Relaxed surfaces of ScTi3N3 (Cm)

Miller indices refer to the conventional cell with roughly a = 10.2 Å, b = 3.1 Å, c = 5.2 Å, beta = 103.3°. A slab's termination, or an adsorbate's site, needn't be the most stable one. Unless it was free, the lattice is the bulk crystal's, which may come from another functional.

A (31-1) slab (15 N, 5 Sc and 15 Ti atoms), relaxed in r2SCAN with the first 7 atoms held:
35
Lattice="6.0394 0 0 2.6898 6.0069 0 0 0 23.9139" pbc="T T F"
Ti 2.844 3.16 11.827
N 7.399 4.615 11.935
Ti 3.127 0.072 11.968
N 1.568 1.553 12.006
Sc 5.943 3.016 11.981
N 4.369 4.573 11.957
Ti 2.889 6 12.087
N 4.466 1.682 7.513
Sc 3.01 0.097 7.59
Ti 5.897 0.227 7.623
N 1.407 1.626 7.56
N 7.393 4.604 7.562
Ti 6.029 3.035 7.748
Ti 2.858 3.116 7.757
Ti 4.429 1.642 9.653
N 3.114 0.067 9.788
Sc 1.46 1.526 9.819
N 2.914 3.124 9.771
N 5.931 3.093 9.776
Ti 7.371 4.625 9.796
Ti 4.452 4.519 9.878
Ti 7.33 4.649 14.029
N 3.146 0.08 14.108
Ti 1.575 1.542 14.124
N 0.12 0.051 14.166
N 6.059 3.033 14.168
Sc 4.366 4.492 14.154
Ti 4.661 1.484 14.285
Ti 3.055 0.128 16.148
Ti 6.031 3.005 16.177
N 1.619 1.606 16.348
Sc 0.157 0.018 16.361
N 4.602 1.523 16.428
Ti 3.186 2.909 16.357
N 4.497 4.496 16.425

A (201) slab (12 N, 4 Sc and 12 Ti atoms), relaxed in r2SCAN with the first 12 atoms held:
28
Lattice="3.0657 0 0 1.5329 8.0929 0 0 0 26.8279" pbc="T T F"
N 1.533 1.168 11.049
Ti 1.533 7.791 11.416
N 3.066 6.335 11.81
Sc 1.533 4.77 12.144
N 3.066 3.24 12.604
Ti 1.533 1.916 12.978
Ti 3.066 6.622 13.85
N 1.533 5.272 14.249
Ti 3.066 3.802 14.616
N 1.533 2.345 15.01
Sc 3.066 0.781 15.344
N 3.066 7.343 15.804
Ti 1.533 6.326 7.592
N 3.066 5.066 7.847
N 3.066 2.295 8.64
Ti 1.533 3.747 8.562
Sc 1.533 0.788 8.852
N 1.533 7.258 9.342
Ti 3.066 5.94 9.814
Ti 3.066 2.509 10.693
Ti 1.533 5.994 16.158
Ti 1.533 2.664 17.028
N 3.066 1.313 17.467
Ti 3.066 7.812 17.805
N 1.533 6.468 18.24
Sc 3.066 4.936 18.53
N 1.533 3.361 19.119
Ti 3.066 2.126 19.262

A (101) slab (15 N, 5 Sc and 15 Ti atoms), relaxed in r2SCAN with the first 7 atoms held:
35
Lattice="3.0657 0 0 0 12.4991 0 0 0 23.2779" pbc="T T F"
N 1.533 1.562 11.646
Sc 0 3.158 11.594
Ti 0 9.188 11.644
Ti 0 0.185 11.669
N 1.533 4.757 11.671
Ti 0 6.265 11.663
N 1.533 7.78 11.684
N 1.533 10.886 7.42
Sc 0 0.108 7.462
N 1.533 1.64 7.508
N 1.533 4.602 7.476
Ti 0 5.901 7.577
Ti 0 9.636 7.606
Ti 0 3.086 7.816
Sc 1.533 7.832 9.54
Ti 1.533 1.366 9.603
Ti 1.533 4.847 9.619
N 0 6.236 9.558
N 0 9.439 9.563
N 0 12.468 9.596
Ti 1.533 10.97 9.673
Sc 1.533 10.971 13.614
Ti 1.533 1.59 13.702
Ti 1.533 4.543 13.724
Ti 1.533 7.963 13.722
N 0 9.362 13.703
N 0 0.078 13.763
N 0 3.116 13.775
Ti 0 9.355 15.686
Ti 0 12.307 15.723
Ti 0 3.362 15.758
Sc 0 6.339 15.752
N 1.533 4.625 15.929
N 1.533 7.943 15.871
N 1.533 11 15.868

A (001) slab (9 N, 3 Sc and 9 Ti atoms), relaxed in r2SCAN with the first 7 atoms held:
21
Lattice="3.0657 0 0 1.5329 5.1143 0 0 0 28.6513" pbc="T T F"
Ti 1.533 2.716 12.513
N 3.066 3.983 13.05
Sc 3.066 0.35 13.649
N 1.533 1.78 14.367
Ti 3.066 3.162 14.971
N 1.533 4.539 15.604
Ti 1.533 0.728 16.138
Ti 1.533 1.514 7.59
N 3.066 2.717 7.964
Sc 1.533 4.215 8.559
N 1.533 0.558 9.285
Ti 3.066 1.92 10.012
N 1.533 3.337 10.532
Ti 3.066 4.624 11.067
Ti 1.533 3.932 17.587
N 1.533 0.066 18.12
Sc 3.066 1.581 18.65
N 1.533 2.982 19.46
Ti 3.066 4.421 20.034
N 3.066 0.663 20.714
Ti 1.533 1.939 21.092
